Relaxed structures from a DFT study of these cases:
- a 2-atom W cluster on monolayer MoSe2
- a single W adatom on monolayer MoSe2
- a 3-atom W cluster on monolayer MoSe2
- a 4-atom W cluster on monolayer MoSe2
- a 5-atom W cluster on monolayer MoSe2
- a 6-atom W cluster on monolayer MoSe2

They can include metastable forms and reference structures, such as a clean host or a free molecule. Learned potentials proposed many of the starting structures, and made any amorphous part.

A slab (Mo16Se32W, net moment 6 μB), relaxed in r2SCAN+rVV10:
49
Lattice="13.2152 0 0 6.6076 11.4447 0 0 0 21.8" pbc="T T F"
Se 1.651 0.954 1.979
Se 4.958 0.955 1.99
Se 11.562 0.955 1.991
Se 3.311 3.811 1.985
Se 13.209 3.811 1.985
Se 4.963 6.672 1.985
Se 8.26 6.674 1.99
Se 11.557 6.673 1.985
Se 14.868 6.676 1.987
Se 6.607 9.537 1.98
Se 9.912 9.537 1.98
Se 13.215 9.545 1.985
Se 16.52 9.546 1.985
Se 8.259 0.979 2.052
Se 6.63 3.802 2.052
Se 9.89 3.802 2.052
Mo 1.652 2.861 3.638
Mo 3.307 5.72 3.642
Mo 13.212 5.72 3.642
Mo 4.955 8.583 3.637
Mo 8.259 8.588 3.639
Mo 11.563 8.583 3.638
Mo 14.867 8.587 3.643
Mo 6.611 11.442 3.64
Mo 9.907 11.442 3.639
Mo 4.935 2.846 3.659
Mo 11.583 2.847 3.659
Mo 8.259 2.861 3.727
Mo 6.61 5.747 3.658
Mo 9.909 5.747 3.658
Mo 13.192 11.434 3.659
Mo 16.541 11.434 3.659
Se 4.934 0.941 5.315
Se 11.584 0.941 5.316
Se 1.652 0.951 5.295
Se 3.283 3.818 5.304
Se 13.237 3.818 5.304
Se 4.943 6.694 5.304
Se 8.259 6.7 5.315
Se 11.577 6.693 5.304
Se 14.867 6.676 5.295
Se 6.609 9.537 5.296
Se 9.909 9.539 5.295
Se 13.208 9.518 5.304
Se 16.528 9.517 5.304
Se 8.26 0.842 5.395
Se 6.511 3.871 5.394
Se 10.008 3.871 5.395
W 8.26 2.862 6.882

A slab (Mo16Se32W, net moment 6 μB), relaxed in r2SCAN+rVV10:
49
Lattice="13.2152 0 0 6.6076 11.4447 0 0 0 21.8" pbc="T T F"
Se 4.955 0.955 1.991
Se 8.259 0.954 1.979
Se 11.565 0.955 1.99
Se 6.601 3.811 1.985
Se 9.919 3.811 1.985
Se 4.949 6.672 1.985
Se 8.26 6.676 1.987
Se 11.571 6.672 1.985
Se 14.868 6.674 1.991
Se 6.608 9.546 1.985
Se 9.912 9.546 1.985
Se 13.215 9.537 1.98
Se 16.519 9.537 1.979
Se 1.652 0.981 2.053
Se 3.281 3.802 2.053
Se 13.239 3.801 2.053
Mo 8.259 2.861 3.637
Mo 6.604 5.72 3.642
Mo 9.915 5.72 3.642
Mo 4.955 8.583 3.637
Mo 8.259 8.587 3.642
Mo 11.562 8.583 3.637
Mo 14.866 8.588 3.639
Mo 13.218 11.442 3.639
Mo 16.515 11.442 3.639
Mo 4.975 2.847 3.659
Mo 11.543 2.847 3.659
Mo 1.652 2.861 3.728
Mo 13.217 5.746 3.659
Mo 16.516 5.746 3.659
Mo 9.933 11.434 3.659
Mo 19.8 11.435 3.659
Se 4.977 0.941 5.315
Se 11.542 0.941 5.315
Se 8.26 0.952 5.295
Se 6.63 3.818 5.304
Se 9.89 3.818 5.304
Se 4.969 6.694 5.304
Se 8.26 6.676 5.295
Se 11.55 6.694 5.304
Se 14.866 6.701 5.315
Se 6.6 9.517 5.304
Se 9.92 9.517 5.304
Se 13.216 9.538 5.295
Se 16.517 9.539 5.295
Se 1.652 0.841 5.397
Se 3.402 3.872 5.397
Se 13.118 3.872 5.397
W 1.653 2.861 6.883

A slab (Mo16Se32W), relaxed in r2SCAN+rVV10:
49
Lattice="13.2152 0 0 6.6076 11.4447 0 0 0 21.8" pbc="T T F"
Se 11.585 0.941 1.931
Se 13.238 3.725 1.867
Se 11.505 6.697 1.917
Se 14.819 6.704 1.898
Se 13.168 9.577 1.918
Se 16.608 9.563 1.868
Se 1.683 0.938 1.965
Se 4.959 0.983 1.996
Se 8.238 0.967 1.957
Se 6.575 3.834 1.989
Se 9.889 3.826 1.957
Se 3.287 3.879 2.001
Se 4.891 6.658 2.001
Se 8.235 6.658 1.996
Se 6.636 9.517 1.965
Se 9.92 9.532 1.992
Mo 13.147 5.661 3.486
Mo 14.886 8.673 3.487
Mo 9.921 0.004 3.574
Mo 1.653 2.855 3.609
Mo 8.243 2.87 3.626
Mo 11.565 2.851 3.574
Mo 9.927 5.717 3.625
Mo 4.961 8.585 3.61
Mo 8.271 8.573 3.643
Mo 11.582 8.573 3.633
Mo 6.623 11.436 3.608
Mo 9.926 11.439 3.643
Mo 13.228 11.435 3.625
Mo 4.935 2.894 3.653
Mo 6.569 5.724 3.653
Mo 16.375 5.805 3.657
Se 11.565 0.953 5.244
Se 13.215 3.816 5.224
Se 16.518 9.537 5.224
Se 1.654 0.955 5.277
Se 4.966 0.964 5.294
Se 8.282 0.95 5.263
Se 6.593 3.823 5.309
Se 9.926 3.796 5.262
Se 3.24 3.884 5.293
Se 4.864 6.697 5.294
Se 8.256 6.662 5.294
Se 11.633 6.685 5.347
Se 6.607 9.535 5.277
Se 9.924 9.53 5.295
Se 13.242 9.472 5.348
W 14.211 7.054 5.381
Se 15.176 6.5 7.365

A slab (Mo16Se32W, net moment 6 μB), relaxed in PBEsol:
49
Lattice="13.0708 0 0 6.5354 11.3196 0 0 0 21.5617" pbc="T T F"
Se 4.899 0.945 1.943
Se 8.17 0.942 1.931
Se 11.439 0.945 1.943
Se 6.526 3.768 1.936
Se 9.812 3.768 1.936
Se 4.892 6.598 1.936
Se 8.169 6.603 1.938
Se 11.447 6.598 1.936
Se 14.704 6.6 1.943
Se 6.535 9.444 1.936
Se 9.803 9.444 1.936
Se 13.072 9.434 1.93
Se 16.337 9.434 1.931
Se 1.634 0.979 2.012
Se 3.236 3.755 2.012
Se 13.102 3.755 2.012
Mo 4.921 2.815 3.619
Mo 8.169 2.83 3.593
Mo 11.418 2.815 3.619
Mo 6.531 5.657 3.6
Mo 9.808 5.657 3.599
Mo 13.074 5.684 3.62
Mo 16.335 5.684 3.619
Mo 4.901 8.49 3.593
Mo 8.169 8.495 3.599
Mo 11.437 8.49 3.593
Mo 14.705 8.493 3.598
Mo 9.825 11.31 3.62
Mo 13.074 11.318 3.598
Mo 16.336 11.318 3.598
Mo 19.584 11.31 3.619
Mo 1.634 2.83 3.705
Se 4.923 0.931 5.284
Se 8.169 0.942 5.259
Se 11.416 0.931 5.284
Se 6.56 3.777 5.27
Se 9.779 3.777 5.269
Se 4.917 6.622 5.27
Se 8.17 6.603 5.257
Se 11.421 6.622 5.27
Se 14.705 6.628 5.284
Se 6.527 9.41 5.269
Se 9.812 9.41 5.27
Se 13.072 9.434 5.259
Se 16.337 9.434 5.259
Se 1.634 0.811 5.371
Se 3.382 3.839 5.371
Se 12.956 3.839 5.371
W 1.634 2.83 6.784

A slab (Mo16Se32W, net moment 6 μB), relaxed in rev-vdW-DF2:
49
Lattice="13.2148 0 0 6.6074 11.4444 0 0 0 21.7994" pbc="T T F"
Se 1.652 0.987 2.043
Se 4.954 0.955 1.972
Se 8.259 0.953 1.961
Se 11.565 0.955 1.972
Se 3.275 3.798 2.043
Se 6.599 3.809 1.967
Se 9.92 3.81 1.967
Se 13.243 3.798 2.043
Se 4.946 6.671 1.967
Se 8.26 6.676 1.97
Se 11.571 6.671 1.967
Se 14.867 6.674 1.972
Se 6.607 9.547 1.967
Se 9.911 9.547 1.967
Se 13.216 9.537 1.961
Se 16.518 9.537 1.961
Mo 8.259 2.861 3.634
Mo 6.603 5.72 3.639
Mo 9.916 5.72 3.64
Mo 4.956 8.583 3.634
Mo 8.259 8.588 3.64
Mo 11.563 8.583 3.634
Mo 14.867 8.587 3.637
Mo 13.218 11.442 3.637
Mo 16.515 11.442 3.636
Mo 4.976 2.846 3.659
Mo 11.542 2.846 3.659
Mo 1.652 2.861 3.74
Mo 13.218 5.748 3.658
Mo 16.515 5.748 3.659
Mo 9.935 11.434 3.659
Mo 19.799 11.434 3.659
Se 4.978 0.941 5.332
Se 11.54 0.94 5.332
Se 8.26 0.952 5.308
Se 6.631 3.818 5.319
Se 9.887 3.818 5.319
Se 4.971 6.694 5.319
Se 8.259 6.676 5.307
Se 11.549 6.695 5.319
Se 14.867 6.701 5.332
Se 6.598 9.515 5.319
Se 9.92 9.515 5.319
Se 13.217 9.538 5.308
Se 16.517 9.538 5.308
Se 1.652 0.828 5.422
Se 3.413 3.878 5.421
Se 13.106 3.878 5.421
W 1.652 2.862 6.856

A slab (Mo16Se32W2), relaxed in r2SCAN+rVV10:
50
Lattice="13.2152 0 0 6.6076 11.4447 0 0 0 21.8" pbc="T T F"
Se 4.958 0.949 1.99
Se 8.259 0.946 2.003
Se 11.561 0.949 1.99
Se 1.652 0.953 1.993
Se 3.301 3.819 1.988
Se 6.609 3.817 2.004
Se 9.909 3.817 2.005
Se 13.218 3.819 1.987
Se 4.957 6.674 2.006
Se 8.26 6.678 2.005
Se 11.562 6.674 2.007
Se 14.867 6.676 2.008
Se 6.6 9.539 1.988
Se 9.919 9.539 1.988
Se 13.215 9.534 2.006
Se 16.519 9.534 2.006
Mo 4.941 2.854 3.636
Mo 11.579 2.854 3.637
Mo 14.867 2.865 3.647
Mo 8.26 8.608 3.639
Mo 9.915 11.442 3.648
Mo 19.819 11.443 3.648
Mo 6.605 -0.001 3.661
Mo 9.914 -0.001 3.661
Mo 8.259 2.847 3.655
Mo 3.305 5.716 3.661
Mo 6.611 5.726 3.669
Mo 9.908 5.726 3.669
Mo 13.214 5.716 3.661
Mo 4.959 8.583 3.661
Mo 11.559 8.583 3.662
Mo 14.867 8.583 3.664
Se 8.26 0.943 5.327
Se 1.652 0.955 5.299
Se 4.948 0.956 5.31
Se 11.571 0.956 5.31
Se 3.299 3.806 5.312
Se 6.613 3.818 5.328
Se 9.905 3.818 5.327
Se 13.22 3.806 5.313
Se 4.951 6.679 5.326
Se 8.259 6.698 5.321
Se 11.568 6.679 5.326
Se 14.867 6.671 5.317
Se 6.609 9.546 5.315
Se 9.91 9.546 5.316
Se 13.211 9.536 5.319
Se 16.523 9.536 5.319
W 8.261 3.958 7.426
W 8.261 6.059 7.838

A slab (Mo16Se32W2), relaxed in r2SCAN+rVV10:
50
Lattice="13.2152 0 0 6.6076 11.4447 0 0 0 21.8" pbc="T T F"
Se 1.652 0.956 2.004
Se 4.955 0.952 2.005
Se 8.259 0.954 2.007
Se 11.564 0.952 2.005
Se 3.312 3.817 1.989
Se 6.607 3.812 2.007
Se 9.912 3.812 2.007
Se 13.207 3.817 1.989
Se 4.958 6.67 1.99
Se 8.259 6.668 2.001
Se 11.561 6.67 1.99
Se 14.867 6.675 1.992
Se 6.609 9.54 2.006
Se 9.91 9.54 2.006
Se 13.218 9.542 1.988
Se 16.516 9.542 1.988
Mo 14.867 2.885 3.639
Mo 3.307 5.722 3.648
Mo 13.212 5.721 3.648
Mo 11.579 8.575 3.636
Mo 14.867 8.586 3.646
Mo 18.155 8.575 3.636
Mo 0.003 0.006 3.67
Mo 3.301 0.006 3.67
Mo 4.952 2.86 3.662
Mo 8.259 2.86 3.664
Mo 11.567 2.86 3.661
Mo 6.606 5.723 3.661
Mo 9.913 5.723 3.661
Mo 8.259 8.567 3.655
Mo 13.213 11.439 3.661
Mo 16.521 11.439 3.661
Se 8.259 0.948 5.317
Se 1.652 0.975 5.321
Se 4.961 0.956 5.327
Se 11.558 0.956 5.327
Se 3.302 3.824 5.314
Se 6.604 3.814 5.318
Se 9.915 3.814 5.318
Se 13.217 3.824 5.314
Se 4.949 6.679 5.311
Se 8.259 6.665 5.328
Se 11.57 6.679 5.311
Se 14.867 6.677 5.3
Se 6.613 9.54 5.326
Se 9.906 9.54 5.326
Se 13.22 9.528 5.311
Se 16.514 9.528 5.311
W 8.26 9.68 7.422
W 1.652 0.337 7.841

A slab (Mo16Se32W2), relaxed in r2SCAN+rVV10:
50
Lattice="13.2152 0 0 6.6076 11.4447 0 0 0 21.8" pbc="T T F"
Se 1.651 0.958 1.988
Se 4.954 0.952 1.988
Se 8.259 0.954 1.99
Se 11.568 0.952 1.988
Se 3.303 3.815 1.986
Se 6.608 3.818 1.988
Se 9.912 3.819 1.988
Se 13.216 3.814 1.986
Se 4.953 6.675 1.987
Se 8.26 6.704 2.046
Se 11.566 6.676 1.988
Se 14.868 6.674 1.985
Se 6.631 9.524 2.047
Se 9.889 9.522 2.046
Se 13.21 9.535 1.988
Se 16.523 9.535 1.988
Mo 9.913 -0.001 3.645
Mo 4.954 2.862 3.642
Mo 8.26 2.863 3.646
Mo 11.564 2.862 3.642
Mo 14.867 2.863 3.647
Mo 3.302 5.721 3.646
Mo 13.217 5.721 3.645
Mo 14.867 8.582 3.64
Mo 13.212 11.443 3.646
Mo 3.294 0.022 3.651
Mo 13.224 0.023 3.654
Mo 6.583 5.72 3.652
Mo 9.935 5.718 3.653
Mo 8.259 8.584 3.735
Mo 11.577 8.564 3.656
Mo 18.156 8.563 3.654
Se 1.653 0.967 5.32
Se 4.961 0.967 5.302
Se 8.26 0.953 5.299
Se 11.556 0.968 5.304
Se 3.302 3.816 5.301
Se 6.599 3.803 5.302
Se 9.921 3.801 5.304
Se 13.216 3.817 5.302
Se 4.944 6.668 5.32
Se 11.576 6.667 5.321
Se 14.867 6.674 5.3
Se 13.232 9.536 5.303
Se 16.503 9.537 5.302
Se 8.26 6.575 5.375
Se 6.521 9.588 5.376
Se 9.999 9.59 5.376
W 8.261 8.584 6.94
W 8.272 8.593 9.139

A slab (Mo16Se32W2), relaxed in r2SCAN+rVV10:
50
Lattice="13.2152 0 0 6.6076 11.4447 0 0 0 21.8" pbc="T T F"
Se 8.284 0.94 2.049
Se 11.539 0.94 2.05
Se 1.646 0.951 1.987
Se 4.962 0.95 1.987
Se 3.304 3.815 1.988
Se 6.614 3.81 1.986
Se 9.912 3.816 1.988
Se 13.21 3.811 1.987
Se 4.955 6.683 1.985
Se 8.262 6.678 1.983
Se 11.562 6.677 1.984
Se 14.868 6.683 1.987
Se 6.609 9.537 1.988
Se 9.912 9.535 1.984
Se 13.214 9.536 1.989
Se 16.518 9.565 2.05
Mo 3.304 -0.001 3.639
Mo 1.65 2.86 3.644
Mo 4.959 2.86 3.644
Mo 3.304 5.725 3.644
Mo 6.609 5.723 3.637
Mo 9.912 5.724 3.644
Mo 13.214 5.723 3.639
Mo 8.261 8.583 3.645
Mo 11.562 8.583 3.645
Mo 9.91 0 3.739
Mo 8.27 2.884 3.654
Mo 11.554 2.884 3.656
Mo 4.98 8.58 3.654
Mo 14.841 8.581 3.657
Mo 6.622 11.425 3.655
Mo 13.201 11.424 3.655
Se 1.669 0.953 5.303
Se 4.939 0.953 5.302
Se 3.305 3.815 5.298
Se 6.6 3.831 5.301
Se 9.911 3.832 5.322
Se 13.223 3.83 5.303
Se 4.965 6.661 5.302
Se 8.26 6.676 5.298
Se 11.563 6.677 5.3
Se 14.858 6.661 5.303
Se 6.621 9.529 5.321
Se 9.912 9.536 5.3
Se 13.2 9.529 5.324
Se 8.169 1.006 5.384
Se 11.649 1.004 5.377
Se 16.518 9.434 5.38
W 9.896 0 6.941
W 9.665 -0.001 9.128

A slab (Mo16Se32W2), relaxed in r2SCAN+rVV10:
50
Lattice="13.2152 0 0 6.6076 11.4447 0 0 0 21.8" pbc="T T F"
Se 1.683 0.934 1.947
Se 11.586 0.94 1.928
Se 8.262 0.956 1.941
Se 13.25 3.738 1.878
Se 6.609 3.814 1.941
Se 9.911 3.812 1.941
Se 11.527 6.689 1.894
Se 14.875 6.672 1.893
Se 6.64 9.521 1.947
Se 16.602 9.546 1.878
Se 13.186 9.563 1.894
Se 4.966 0.976 1.969
Se 3.299 3.858 2.003
Se 4.916 6.659 2.003
Se 8.245 6.656 1.968
Se 9.917 9.534 1.963
Mo 13.189 5.683 3.481
Mo 14.888 8.627 3.481
Mo 14.853 2.842 3.614
Mo 4.992 2.901 3.616
Mo 8.258 2.862 3.609
Mo 11.58 2.85 3.575
Mo 6.591 5.671 3.616
Mo 9.934 5.711 3.597
Mo 8.271 8.571 3.618
Mo 11.587 8.57 3.591
Mo 18.18 8.606 3.614
Mo 6.626 11.435 3.597
Mo 9.928 11.442 3.619
Mo 13.237 11.431 3.597
Mo 16.537 11.435 3.576
Mo 16.422 5.779 3.665
Se 8.285 0.941 5.247
Se 11.572 0.949 5.244
Se 9.935 3.799 5.247
Se 13.236 3.846 5.226
Se 16.502 9.504 5.227
Se 1.654 0.934 5.267
Se 4.985 0.96 5.258
Se 3.248 3.823 5.321
Se 6.618 3.809 5.31
Se 8.269 6.647 5.258
Se 4.921 6.721 5.32
Se 11.634 6.671 5.273
Se 6.626 9.546 5.267
Se 9.939 9.522 5.262
Se 13.255 9.479 5.273
W 14.373 6.961 5.456
W 16.115 5.956 6.598
Se 14.526 6.87 8.082

A slab (Mo16Se32W2), relaxed in PBEsol:
50
Lattice="13.0708 0 0 6.5354 11.3196 0 0 0 21.5617" pbc="T T F"
Se 1.634 0.954 1.949
Se 3.277 3.779 1.946
Se 13.061 3.778 1.946
Se 8.169 6.576 1.937
Se 6.529 9.432 1.946
Se 9.811 9.432 1.947
Se 4.909 0.945 1.952
Se 8.169 0.94 1.967
Se 11.428 0.945 1.952
Se 6.534 3.766 1.962
Se 9.805 3.766 1.963
Se 4.901 6.604 1.951
Se 11.438 6.605 1.952
Se 14.705 6.604 1.956
Se 13.073 9.434 1.953
Se 16.336 9.435 1.953
Mo 3.268 0.004 3.612
Mo 13.07 0.004 3.611
Mo 4.897 2.825 3.624
Mo 8.169 2.828 3.626
Mo 11.442 2.825 3.624
Mo 14.705 2.857 3.604
Mo 3.271 5.659 3.616
Mo 6.535 5.659 3.619
Mo 9.803 5.659 3.619
Mo 13.067 5.659 3.616
Mo 8.17 8.463 3.584
Mo 11.447 8.489 3.611
Mo 14.705 8.492 3.619
Mo 17.962 8.489 3.609
Mo 13.066 11.313 3.626
Mo 16.343 11.313 3.626
Se 4.894 0.942 5.295
Se 8.169 0.938 5.287
Se 11.444 0.942 5.295
Se 1.633 0.96 5.264
Se 3.268 3.779 5.286
Se 6.531 3.772 5.285
Se 9.807 3.772 5.285
Se 13.071 3.78 5.286
Se 4.9 6.606 5.279
Se 8.169 6.6 5.281
Se 11.439 6.606 5.281
Se 14.704 6.603 5.277
Se 6.584 9.444 5.279
Se 9.755 9.444 5.28
Se 13.073 9.427 5.289
Se 16.338 9.427 5.288
W 8.162 9.735 7.382
W 1.619 0.461 7.737

A slab (Mo16Se32W2), relaxed in rev-vdW-DF2:
50
Lattice="13.2148 0 0 6.6074 11.4444 0 0 0 21.7994" pbc="T T F"
Se 1.652 0.964 1.982
Se 4.962 0.955 1.984
Se 8.259 0.951 1.997
Se 11.557 0.954 1.984
Se 3.313 3.821 1.976
Se 6.606 3.807 1.992
Se 9.912 3.807 1.992
Se 13.206 3.821 1.976
Se 4.955 6.676 1.981
Se 8.259 6.65 1.969
Se 11.564 6.676 1.981
Se 14.867 6.678 1.987
Se 6.602 9.537 1.979
Se 9.917 9.537 1.979
Se 13.218 9.539 1.983
Se 16.515 9.539 1.983
Mo 14.867 2.891 3.643
Mo 8.259 8.558 3.627
Mo 11.574 8.582 3.648
Mo 18.159 8.582 3.648
Mo 3.304 0.004 3.655
Mo 13.214 0.004 3.654
Mo 4.951 2.857 3.663
Mo 8.259 2.859 3.666
Mo 11.568 2.857 3.663
Mo 3.308 5.722 3.656
Mo 6.607 5.721 3.658
Mo 9.912 5.721 3.658
Mo 13.211 5.722 3.656
Mo 14.867 8.586 3.659
Mo 13.211 11.438 3.665
Mo 16.522 11.438 3.665
Se 8.259 0.948 5.336
Se 1.652 0.974 5.315
Se 4.951 0.953 5.343
Se 11.567 0.953 5.343
Se 3.305 3.822 5.335
Se 6.603 3.813 5.334
Se 9.915 3.813 5.334
Se 13.214 3.822 5.335
Se 4.955 6.679 5.329
Se 8.259 6.67 5.329
Se 11.564 6.679 5.329
Se 14.867 6.676 5.325
Se 6.653 9.545 5.33
Se 9.865 9.545 5.331
Se 13.215 9.532 5.338
Se 16.518 9.532 5.338
W 8.259 9.85 7.484
W 1.652 0.459 7.826

A slab (Mo16Se32W2), relaxed in PBEsol:
50
Lattice="13.0708 0 0 6.5354 11.3196 0 0 0 21.5617" pbc="T T F"
Se 1.634 0.947 1.94
Se 4.896 0.94 1.94
Se 8.169 0.943 1.942
Se 11.442 0.94 1.94
Se 3.264 3.775 1.94
Se 6.536 3.78 1.94
Se 9.803 3.78 1.94
Se 13.075 3.775 1.94
Se 4.899 6.602 1.94
Se 11.44 6.602 1.94
Se 14.705 6.599 1.94
Se 13.065 9.43 1.94
Se 16.344 9.43 1.94
Se 8.169 6.632 2.002
Se 6.56 9.419 2.002
Se 9.778 9.419 2.002
Mo 0.012 0.022 3.614
Mo 3.256 0.022 3.614
Mo 1.634 2.829 3.609
Mo 4.9 2.831 3.598
Mo 8.169 2.834 3.603
Mo 11.438 2.831 3.598
Mo 3.269 5.66 3.609
Mo 6.51 5.659 3.614
Mo 9.828 5.659 3.614
Mo 13.07 5.66 3.609
Mo 4.888 8.468 3.614
Mo 11.45 8.468 3.614
Mo 14.705 8.488 3.598
Mo 13.067 11.318 3.603
Mo 16.342 11.318 3.603
Mo 8.169 8.49 3.697
Se 8.169 0.943 5.263
Se 1.634 0.953 5.291
Se 4.908 0.959 5.267
Se 11.43 0.959 5.268
Se 3.269 3.773 5.268
Se 6.526 3.76 5.267
Se 9.813 3.76 5.268
Se 13.07 3.773 5.268
Se 8.169 6.498 5.344
Se 4.893 6.598 5.291
Se 11.445 6.598 5.291
Se 14.705 6.604 5.268
Se 13.088 9.431 5.268
Se 16.322 9.431 5.267
Se 6.445 9.486 5.345
Se 9.894 9.486 5.345
W 8.169 8.49 6.904
W 8.175 8.494 9.028

A slab (Mo16Se32W2), relaxed in rev-vdW-DF2:
50
Lattice="13.2148 0 0 6.6074 11.4444 0 0 0 21.7994" pbc="T T F"
Se 1.652 0.959 1.97
Se 4.952 0.951 1.972
Se 8.259 0.954 1.975
Se 11.567 0.951 1.972
Se 3.301 3.816 1.973
Se 6.608 3.82 1.972
Se 9.911 3.82 1.972
Se 13.218 3.816 1.973
Se 4.952 6.674 1.97
Se 8.259 6.699 2.027
Se 11.567 6.674 1.97
Se 14.867 6.673 1.972
Se 6.627 9.525 2.027
Se 9.892 9.525 2.027
Se 13.21 9.535 1.972
Se 16.523 9.534 1.972
Mo 1.652 2.861 3.65
Mo 4.954 2.862 3.641
Mo 8.259 2.865 3.645
Mo 11.565 2.862 3.641
Mo 3.304 5.723 3.649
Mo 13.214 5.723 3.648
Mo 14.867 8.582 3.641
Mo 13.211 11.442 3.645
Mo 16.522 11.442 3.645
Mo 0.013 0.022 3.653
Mo 3.291 0.022 3.652
Mo 6.582 5.722 3.653
Mo 9.937 5.722 3.653
Mo 4.942 8.561 3.653
Mo 8.259 8.583 3.726
Mo 11.576 8.561 3.653
Se 1.652 0.963 5.34
Se 4.96 0.967 5.318
Se 8.259 0.954 5.314
Se 11.558 0.967 5.319
Se 3.304 3.815 5.319
Se 6.598 3.804 5.319
Se 9.921 3.804 5.319
Se 13.215 3.816 5.319
Se 4.947 6.671 5.34
Se 11.572 6.67 5.34
Se 14.866 6.676 5.318
Se 13.229 9.534 5.319
Se 16.504 9.535 5.318
Se 8.259 6.582 5.387
Se 6.526 9.584 5.388
Se 9.992 9.585 5.388
W 8.26 8.584 6.996
W 8.264 8.587 9.127

A slab (Mo16Se32W3, net moment 2 μB), relaxed in r2SCAN+rVV10:
51
Lattice="13.2152 0 0 6.6076 11.4447 0 0 0 21.8" pbc="T T F"
Se 1.656 0.958 2.002
Se 4.956 0.954 2.015
Se 8.258 0.96 2.003
Se 11.563 0.961 1.981
Se 3.303 3.81 2.003
Se 6.612 3.81 2.003
Se 9.912 3.816 2
Se 13.216 3.813 1.999
Se 4.956 6.672 2.002
Se 8.266 6.673 1.981
Se 11.562 6.678 1.999
Se 14.86 6.673 1.98
Se 6.613 9.54 2.002
Se 9.916 9.539 2.002
Se 13.211 9.539 2.003
Se 16.516 9.539 2.002
Mo 9.924 0.023 3.646
Mo 13.198 0.023 3.647
Mo 6.634 5.722 3.646
Mo 16.49 5.725 3.647
Mo 8.271 8.557 3.647
Mo 14.855 8.557 3.648
Mo 6.613 -0.001 3.666
Mo 4.957 2.867 3.666
Mo 8.263 2.863 3.663
Mo 11.562 2.857 3.652
Mo 14.864 2.862 3.661
Mo 9.907 5.723 3.653
Mo 13.216 5.723 3.652
Mo 4.955 8.584 3.654
Mo 11.563 8.58 3.661
Mo 9.906 11.441 3.666
Se 1.643 0.956 5.317
Se 4.956 0.954 5.319
Se 8.267 0.956 5.321
Se 11.561 0.958 5.33
Se 3.299 3.821 5.317
Se 6.613 3.821 5.321
Se 9.918 3.818 5.315
Se 13.209 3.818 5.312
Se 4.956 6.673 5.307
Se 8.262 6.672 5.33
Se 11.564 6.67 5.312
Se 14.862 6.673 5.329
Se 6.611 9.539 5.309
Se 9.909 9.528 5.317
Se 13.217 9.53 5.317
Se 16.517 9.54 5.307
W 4.942 7.259 7.828
W 6.084 9.237 7.825
W 17.016 9.234 7.829

A slab (Mo16Se32W3, net moment 2 μB), relaxed in r2SCAN+rVV10:
51
Lattice="13.2152 0 0 6.6076 11.4447 0 0 0 21.8" pbc="T T F"
Se 4.976 0.942 2.042
Se 8.227 0.935 2.04
Se 1.655 0.952 1.988
Se 11.558 0.955 1.986
Se 3.312 3.807 1.992
Se 6.599 3.821 1.981
Se 9.912 3.813 1.983
Se 13.216 3.816 1.994
Se 4.957 6.677 1.987
Se 8.258 6.678 1.987
Se 11.563 6.682 1.991
Se 14.865 6.683 1.991
Se 6.607 9.535 1.988
Se 9.91 9.534 1.985
Se 16.517 9.533 1.986
Se 13.213 9.555 2.038
Mo 13.213 -0.001 3.64
Mo 1.653 2.859 3.65
Mo 8.24 2.892 3.64
Mo 11.56 2.859 3.648
Mo 3.305 5.722 3.64
Mo 6.608 5.723 3.647
Mo 9.909 5.722 3.641
Mo 13.214 5.724 3.65
Mo 4.955 8.582 3.646
Mo 8.26 8.583 3.648
Mo 9.891 11.418 3.649
Mo 4.979 2.889 3.66
Mo 11.534 8.583 3.654
Mo 14.895 8.584 3.66
Mo 13.207 11.431 3.713
Mo 16.535 11.42 3.651
Se 1.636 0.949 5.302
Se 11.575 0.951 5.303
Se 3.298 3.833 5.302
Se 6.619 3.83 5.326
Se 9.909 3.823 5.3
Se 13.213 3.814 5.303
Se 4.957 6.677 5.3
Se 8.258 6.678 5.3
Se 11.552 6.665 5.303
Se 14.88 6.658 5.304
Se 6.607 9.536 5.298
Se 9.898 9.532 5.325
Se 16.536 9.534 5.324
Se 4.87 1.016 5.385
Se 8.36 1.013 5.389
Se 13.233 9.438 5.375
W 6.594 0.025 6.88
W 8.105 1.355 8.156
W 6.44 0.446 9.262

A slab (Mo16Se32W3), relaxed in r2SCAN+rVV10:
51
Lattice="13.2152 0 0 6.6076 11.4447 0 0 0 21.8" pbc="T T F"
Se 1.643 0.957 2.029
Se 4.947 0.957 2.014
Se 8.26 0.953 1.993
Se 11.572 0.954 2.005
Se 3.296 3.8 2
Se 6.604 3.794 1.976
Se 9.917 3.812 1.998
Se 13.22 3.809 2.006
Se 4.952 6.678 1.997
Se 8.278 6.689 1.978
Se 11.567 6.679 1.995
Se 14.851 6.673 1.978
Se 9.903 9.543 2.016
Se 13.208 9.542 1.996
Se 6.614 9.551 2
Se 16.51 9.556 1.979
Mo 8.255 2.858 3.647
Mo 6.657 5.693 3.621
Mo 9.915 5.726 3.647
Mo 16.482 5.708 3.624
Mo 14.886 8.571 3.63
Mo 18.16 8.622 3.622
Mo 3.299 0.003 3.676
Mo 6.61 0.006 3.658
Mo 9.915 0.015 3.655
Mo 4.961 2.873 3.666
Mo 11.565 2.86 3.662
Mo 14.864 2.87 3.681
Mo 13.208 5.713 3.656
Mo 8.249 8.572 3.666
Mo 11.56 8.581 3.659
Mo 19.811 11.442 3.682
Se 1.646 0.956 5.333
Se 4.963 0.958 5.321
Se 8.26 0.963 5.313
Se 11.553 0.963 5.33
Se 3.309 3.837 5.348
Se 6.624 3.814 5.312
Se 9.908 3.816 5.304
Se 13.204 3.82 5.33
Se 5.023 6.636 5.293
Se 8.269 6.661 5.312
Se 11.558 6.673 5.312
Se 14.863 6.69 5.329
Se 6.587 9.52 5.348
Se 9.909 9.53 5.32
Se 13.224 9.534 5.297
Se 16.502 9.537 5.324
W 16.593 6.205 7.263
W 17.765 8.273 7.263
W 16.591 7.573 9.095
